Relaxed surfaces of CaAlGeN3 (P21)

Miller indices refer to the conventional cell with roughly a = 5.8 Å, b = 5.1 Å, c = 5.8 Å, beta = 120.3°. A slab's termination, or an adsorbate's site, needn't be the most stable one. Unless it was free, the lattice is the bulk crystal's, which may come from another functional.

A (001) slab (6 Al, 6 Ca, 6 Ge and 18 N atoms), relaxed in r2SCAN+rVV10:
36
Lattice="5.1473 0 0 0 5.7896 0 0 0 28.4562" pbc="T T F"
Ca 1.372 3.989 7.399
N 0.809 1.705 7.569
N 3.682 3.719 7.829
Ge 4.253 2.032 7.915
N 3.357 0.807 8.889
Al 1.501 1.002 9.155
Al 4.081 4.903 9.214
N 0.795 5.043 9.476
N 1.258 2.115 10.668
Ge 1.477 3.947 10.81
N 3.329 4.351 10.873
Ca 3.865 1.985 10.97
N 0.745 4.436 12.47
Ge 4.054 4.772 12.536
Ca 1.326 0.948 12.771
N 3.822 0.743 13.008
N 3.31 3.622 13.777
Al 1.493 3.892 14.114
Al 4.066 2.026 14.342
N 0.737 2.295 14.679
N 1.248 5.175 15.449
Ca 3.899 4.969 15.686
Ge 1.48 1.146 15.92
N 3.319 1.482 15.986
Ca 1.291 3.933 17.486
N 0.756 1.567 17.583
Ge 4.051 1.971 17.646
N 3.832 3.803 17.788
N 3.368 0.875 18.98
Al 1.508 1.014 19.242
Al 4.075 4.916 19.301
N 0.783 5.11 19.568
Ge 1.679 3.886 20.541
N 1.108 2.199 20.628
N 3.382 4.213 20.888
Ca 3.946 1.928 21.057

A (100) slab (6 Al, 6 Ca, 6 Ge and 18 N atoms), relaxed in r2SCAN+rVV10:
36
Lattice="5.1473 0 0 0 5.8096 0 0 0 28.3801" pbc="T T F"
Ca 1.372 1.849 7.386
N 0.824 4.123 7.559
N 3.693 2.084 7.834
Al 4.234 3.8 7.868
N 3.348 5.039 8.872
Ge 1.484 4.813 9.117
Ge 4.059 0.926 9.21
N 0.78 0.752 9.437
N 1.255 3.74 10.617
N 3.342 1.464 10.833
Al 1.501 1.88 10.798
Ca 3.877 3.813 10.946
Al 4.075 1.039 12.487
N 0.754 1.417 12.455
Ca 1.327 4.932 12.705
N 3.827 5.069 12.981
N 3.307 2.208 13.765
Ge 1.474 1.939 14.063
Ge 4.048 3.823 14.317
N 0.734 3.553 14.615
N 1.254 0.692 15.399
Ca 3.9 0.83 15.676
N 3.328 4.344 15.925
Al 1.501 4.722 15.893
Ca 1.303 1.948 17.434
N 0.768 4.297 17.547
Al 4.075 3.882 17.582
N 3.828 2.022 17.763
N 3.354 5.01 18.943
Ge 1.486 4.835 19.17
Ge 4.058 0.948 19.263
N 0.775 0.722 19.508
Al 1.661 1.962 20.512
N 1.119 3.677 20.546
N 3.398 1.639 20.822
Ca 3.946 3.912 20.994

A (001) slab (8 Al, 8 Ca, 8 Ge and 24 N atoms), relaxed in r2SCAN+rVV10 with the first 16 atoms held:
48
Lattice="5.1473 0 0 0 5.7896 0 0 0 33.4747" pbc="T T F"
N 3.343 3.685 13.842
Al 1.511 3.885 14.175
Al 4.084 2.033 14.282
N 0.77 2.233 14.615
N 1.253 5.108 15.566
Ca 3.913 4.931 15.803
Ge 1.49 1.115 15.892
N 3.334 1.48 15.928
N 0.761 1.575 17.547
Ge 4.064 1.939 17.583
Ca 1.34 3.914 17.672
N 3.827 3.736 17.908
N 3.343 0.822 18.86
Al 1.511 1.022 19.193
Al 4.084 4.96 19.3
N 0.77 5.16 19.633
Ca 1.386 3.995 7.425
N 0.818 1.696 7.54
Ge 4.264 2.02 7.893
N 3.697 3.709 7.856
N 3.361 0.798 8.864
Al 1.511 1.016 9.136
Al 4.091 4.907 9.232
N 0.801 5.07 9.501
N 1.269 2.15 10.628
Ge 1.49 3.971 10.833
Ca 3.887 2.011 10.91
N 3.342 4.362 10.894
N 0.763 4.438 12.508
Ge 4.068 4.796 12.559
Ca 1.344 0.96 12.69
N 3.824 0.788 12.93
N 1.25 2.267 20.545
Ca 3.917 2.095 20.784
Ge 1.494 4.049 20.916
N 3.337 4.406 20.966
Ca 1.313 1.044 22.565
N 0.768 4.483 22.581
Ge 4.063 4.873 22.642
N 3.843 0.905 22.846
N 3.375 3.775 23.973
Al 1.518 3.937 24.243
Al 4.084 2.038 24.339
N 0.787 2.257 24.611
Ge 1.69 1.035 25.581
N 1.124 5.135 25.619
N 3.392 1.359 25.935
Ca 3.959 4.85 26.05
